Relaxed point defects in Ga4In2O9 (C2/m)

Each is one defect in a periodic cell, named by the atoms that it adds and removes. Nearby atoms may have rearranged, and its site needn't be the most stable one. Unless it was free, the lattice is the bulk crystal's, which may come from another functional.

One Ga vacancy (Ga31In16O72, net moment 1 μB), relaxed in r2SCAN:
119
Lattice="1.3112 -9.5134 -5.7937 0 19.0267 0 15.3553 -19.0267 -11.5694" pbc="T T T"
Ga 15.171 -19.041 -16.168
Ga 15.276 -15.8 -16.184
Ga 15.26 -12.735 -16.189
Ga 15.192 -9.514 -16.168
Ga 15.298 -25.308 -16.109
Ga 15.256 -22.265 -16.147
O 16.306 -23.772 -15.931
O 16.106 -20.619 -15.898
O 16.108 -17.447 -15.876
O 16.31 -14.273 -15.904
O 16.119 -11.109 -15.888
O 16.105 -7.938 -15.822
O 13.901 -22.233 -14.876
O 13.822 -19.014 -14.917
O 13.84 -9.494 -14.9
O 13.975 -15.758 -14.829
O 13.974 -12.777 -14.827
O 13.926 -6.271 -14.844
In 13.829 -20.657 -13.387
In 13.802 -17.407 -13.382
Ga 13.791 -14.274 -13.358
In 13.824 -11.12 -13.394
In 13.743 -7.846 -13.407
Ga 13.773 -4.727 -13.328
O 15.574 -4.664 -13.132
O 13.441 -19.029 -12.124
O 13.504 -15.74 -12.116
O 13.49 -12.793 -12.147
O 13.494 -9.476 -12.143
O 13.37 -6.232 -12.119
O 13.31 -3.248 -12.109
O 10.892 -17.563 -11.012
O 10.944 -14.255 -11.027
O 10.909 -10.955 -11.017
O 10.869 -8.049 -11.018
O 10.909 -4.761 -11.022
O 10.888 -1.448 -11.005
Ga 7.511 -14.259 -10.411
Ga 7.574 -11.021 -10.37
Ga 7.613 -7.977 -10.403
Ga 7.513 -4.751 -10.38
Ga 7.616 -1.533 -10.365
Ga 7.605 1.525 -10.397
O 8.437 -15.857 -10.172
O 8.436 -12.656 -10.181
O 8.608 -9.504 -10.08
O 8.431 -6.34 -10.093
O 8.444 -3.173 -10.102
O 8.625 -0.002 -10.098
In 10.539 -15.873 -9.777
In 10.533 -12.635 -9.765
Ga 10.557 -9.51 -9.773
In 10.556 -6.374 -9.762
In 10.569 -3.137 -9.768
Ga 10.557 0.008 -9.777
O 6.099 -4.769 -9.16
O 6.214 -14.215 -9.126
O 6.238 -7.972 -9.113
O 6.324 1.444 -9.051
O 6.288 -10.991 -9.007
O 6.286 -1.514 -9.046
O 10.386 -10.975 -8.327
O 10.395 -8.018 -8.318
O 10.409 -1.48 -8.321
O 10.358 1.491 -8.329
O 10.548 -4.757 -8.226
O 10.515 4.757 -8.236
Ga 6.118 -9.547 -7.562
In 6.156 -6.375 -7.63
In 6.162 -3.113 -7.573
Ga 6.142 0.018 -7.611
In 6.036 3.15 -7.635
In 6.128 6.352 -7.577
O 8.054 -9.506 -7.285
O 8.06 -0.008 -7.282
O 8.254 -6.34 -7.245
O 8.264 -3.158 -7.247
O 8.191 3.176 -7.247
O 8.246 6.357 -7.233
Ga 9.088 -11.034 -6.985
Ga 9.081 -7.986 -6.985
Ga 9.187 -4.752 -6.977
Ga 9.1 -1.515 -6.984
Ga 9.036 1.548 -6.992
Ga 9.151 4.75 -6.983
Ga 2.978 -0.146 -6.914
O 5.8 -8.047 -6.389
O 5.747 -4.761 -6.379
O 5.76 -1.436 -6.354
O 5.773 1.462 -6.361
O 5.706 4.742 -6.311
O 5.781 8.038 -6.329
O 2.348 2.437 -6.129
O 3.29 -6.216 -5.347
O 3.228 -3.321 -5.174
O 3.315 -0.09 -5.164
O 3.187 6.158 -5.174
O 3.278 9.542 -5.232
Ga 2.888 -4.82 -3.961
In 2.886 7.921 -4.009
In 2.892 11.18 -4.002
In 2.843 -1.689 -3.886
In 2.843 1.514 -3.944
Ga 2.795 4.934 -3.778
O 2.683 3.279 -2.709
O 2.802 12.788 -2.705
O 2.724 -3.289 -2.476
O 2.705 6.305 -2.452
O 2.875 9.501 -2.46
O 2.851 -0.016 -2.413
O 0.396 4.751 -1.556
O 0.573 1.568 -1.487
O 0.578 -1.622 -1.403
O 0.583 7.91 -1.415
Ga 1.385 3.211 -1.259
Ga 1.472 -0.033 -1.172
O 0.652 11.063 -1.243
Ga 1.348 15.66 -1.19
Ga 1.368 6.259 -1.116
